Relaxed crystal structures

K2Ga2As2O7 (Imm2), relaxed in r2SCAN:
{"group": "Imm2", "cell": {"a": 5.494, "b": 9.461, "c": 8.996}, "sites": [["K", "2a", 0, 0, 0], ["K", "2b", 0, 0.5, 0.1811], ["Ga", "4d", 0, 0.1699, 0.3978], ["As", "4d", 0, 0.2843, 0.7324], ["O", "2a", 0, 0, 0.3046], ["O", "4d", 0, 0.1476, 0.6003], ["O", "8e", 0.2405, 0.2154, 0.8435]]}

TlGaO2 (Ima2), relaxed in r2SCAN:
{"group": "Ima2", "cell": {"a": 5.782, "b": 8.067, "c": 5.386}, "sites": [["Tl", "4b", 0.25, 0.1263, 0], ["Ga", "4b", 0.25, 0.6267, 0.0223], ["O", "4a", 0, 0, 0.6264], ["O", "4b", 0.25, 0.6714, 0.6872]]}

Pb2GaTaO6 (R3), relaxed in r2SCAN:
{"group": "R3", "cell": {"a": 5.622, "c": 13.839}, "sites": [["Ga", "3a", 0, 0, 0.006], ["Ta", "3a", 0, 0, 0.505], ["Pb", "3a", 0, 0, 0.2696], ["Pb", "3a", 0, 0, 0.7666], ["O", "9b", 0.1567, 0.3413, 0.0799], ["O", "9b", 0.328, 0.1762, 0.9138]]}

Pb2GaNbO6 (R3), relaxed in r2SCAN:
{"group": "R3", "cell": {"a": 5.626, "c": 13.862}, "sites": [["Ga", "3a", 0, 0, 0.007], ["Nb", "3a", 0, 0, 0.5062], ["Pb", "3a", 0, 0, 0.272], ["Pb", "3a", 0, 0, 0.7675], ["O", "9b", 0.1553, 0.3418, 0.0791], ["O", "9b", 0.3279, 0.1768, 0.9134]]}

Pb2GaNbO6 (R32), no spin, relaxed in r2SCAN:
{"group": "R32", "cell": {"a": 5.622, "c": 27.642}, "sites": [["Pb", "3a", 0, 0, 0], ["Pb", "3b", 0, 0, 0.5], ["Pb", "6c", 0, 0, 0.2372], ["Ga", "6c", 0, 0, 0.125], ["Nb", "6c", 0, 0, 0.3768], ["O", "9d", 0.5266, 0, 0], ["O", "9e", 0.5282, 0, 0.5], ["O", "18f", 0.0004, 0.4782, 0.7493]]}

Pb2GaNbO6 (Cmc21), no spin, relaxed in r2SCAN:
{"group": "Cmc2_1", "cell": {"a": 7.941, "b": 11.32, "c": 5.669}, "sites": [["Pb", "8b", 0.2355, 0.1086, 0], ["Ga", "4a", 0, 0.1279, 0.4749], ["Nb", "4a", 0, 0.3654, 0.9728], ["O", "4a", 0, 0.0091, 0.1884], ["O", "4a", 0, 0.2461, 0.7217], ["O", "4a", 0, 0.2517, 0.2165], ["O", "4a", 0, 0.4942, 0.6857], ["O", "8b", 0.2493, 0.3816, 0.9467]]}

Pb2GaNbO6 (Amm2), no spin, relaxed in r2SCAN:
{"group": "Amm2", "cell": {"a": 7.932, "b": 5.674, "c": 5.721}, "sites": [["Pb", "4c", 0.2191, 0, 0], ["Ga", "2a", 0, 0, 0.464], ["Nb", "2b", 0.5, 0, 0.4784], ["O", "4c", 0.2528, 0, 0.4297], ["O", "4d", 0, 0.2398, 0.1844], ["O", "4e", 0.5, 0.2464, 0.1881]]}

Pb2GaNbO6 (Amm2), relaxed in r2SCAN:
{"group": "Amm2", "cell": {"a": 7.933, "b": 5.674, "c": 5.721}, "sites": [["Pb", "4c", 0.2191, 0, 0], ["Ga", "2a", 0, 0, 0.464], ["Nb", "2b", 0.5, 0, 0.4784], ["O", "4c", 0.2528, 0, 0.4298], ["O", "4d", 0, 0.2397, 0.1844], ["O", "4e", 0.5, 0.2464, 0.1881]]}

Pb2GaNbO6 (Cmc21), relaxed in r2SCAN:
{"group": "Cmc2_1", "cell": {"a": 7.945, "b": 22.638, "c": 5.688}, "sites": [["Pb", "8b", 0.2186, 0.0648, -0.0045], ["Pb", "8b", 0.2309, 0.1824, 0.5], ["Ga", "4a", 0, 0.0615, 0.4639], ["Ga", "4a", 0, 0.1896, 0.9739], ["Nb", "4a", 0, 0.3095, 0.4726], ["Nb", "4a", 0, 0.4379, 0.9708], ["O", "8b", 0.2526, 0.0643, 0.4336], ["O", "8b", 0.2509, 0.1862, 0.9391], ["O", "4a", 0, 0.0022, 0.1914], ["O", "4a", 0, 0.1217, 0.1839], ["O", "4a", 0, 0.1281, 0.6827], ["O", "4a", 0, 0.2492, 0.2146], ["O", "4a", 0, 0.2496, 0.7068], ["O", "4a", 0, 0.373, 0.1842], ["O", "4a", 0, 0.3764, 0.6865], ["O", "4a", 0, 0.4996, 0.6903]]}

Pb2GaNbO6 (C2), no spin, relaxed in r2SCAN:
{"group": "C2", "cell": {"a": 9.726, "b": 5.693, "c": 9.773, "beta": 108.88}, "sites": [["Pb", "2a", 0, 0, 0], ["Pb", "2b", 0, 0.4837, 0.5], ["Pb", "4c", 0.2341, 0.0022, 0.7142], ["Ga", "4c", 0.1271, 0.025, 0.376], ["Nb", "4c", 0.1229, 0.5304, 0.8688], ["O", "2a", 0, 0.5659, 0], ["O", "2b", 0, 0.0587, 0.5], ["O", "4c", 0.001, 0.3022, 0.7492], ["O", "4c", 0.0051, 0.8053, 0.7558], ["O", "4c", 0.2422, 0.3033, 0.4945], ["O", "4c", 0.2474, 0.0608, 0.2474], ["O", "4c", 0.2484, 0.8133, 0.9995]]}

Pb2GaNbO6 (Cm), relaxed in r2SCAN:
{"group": "Cm", "cell": {"a": 7.952, "b": 15.77, "c": 4.108, "beta": 90.33}, "sites": [["Pb", "2a", 0, 0, 0], ["Pb", "2a", 0.4295, 0, 0.9744], ["Pb", "4b", 0.4462, 0.2388, 0.9895], ["Ga", "4b", 0.2143, 0.1257, 0.4514], ["Nb", "4b", 0.2218, 0.375, 0.4657], ["O", "2a", 0.2243, 0, 0.3991], ["O", "2a", 0.7204, 0, 0.405], ["O", "4b", 0.2217, 0.3727, 0.918], ["O", "4b", 0.2273, 0.25, 0.4047], ["O", "4b", 0.2325, 0.1217, 0.9198], ["O", "4b", 0.4685, 0.3772, 0.4047], ["O", "4b", 0.4754, 0.128, 0.4079]]}

Pb2GaNbO6 (R3m), relaxed in r2SCAN:
{"group": "R3m", "cell": {"a": 11.284, "c": 13.909}, "sites": [["Ga", "3a", 0, 0, 0.012], ["Ga", "9b", 0.8334, 0.1666, 0.1802], ["Nb", "3a", 0, 0, 0.5196], ["Nb", "9b", 0.1646, 0.8354, 0.3488], ["Pb", "3a", 0, 0, 0.2659], ["Pb", "3a", 0, 0, 0.7868], ["Pb", "9b", 0.1528, 0.8472, 0.1078], ["Pb", "9b", 0.8458, 0.1542, 0.9443], ["O", "9b", 0.9148, 0.0852, 0.0872], ["O", "9b", 0.0817, 0.9183, 0.9199], ["O", "9b", 0.0808, 0.9192, 0.4185], ["O", "9b", 0.9161, 0.0839, 0.5857], ["O", "18c", 0.2467, 0.2522, 0.2517], ["O", "18c", 0.0827, 0.417, 0.4194]]}
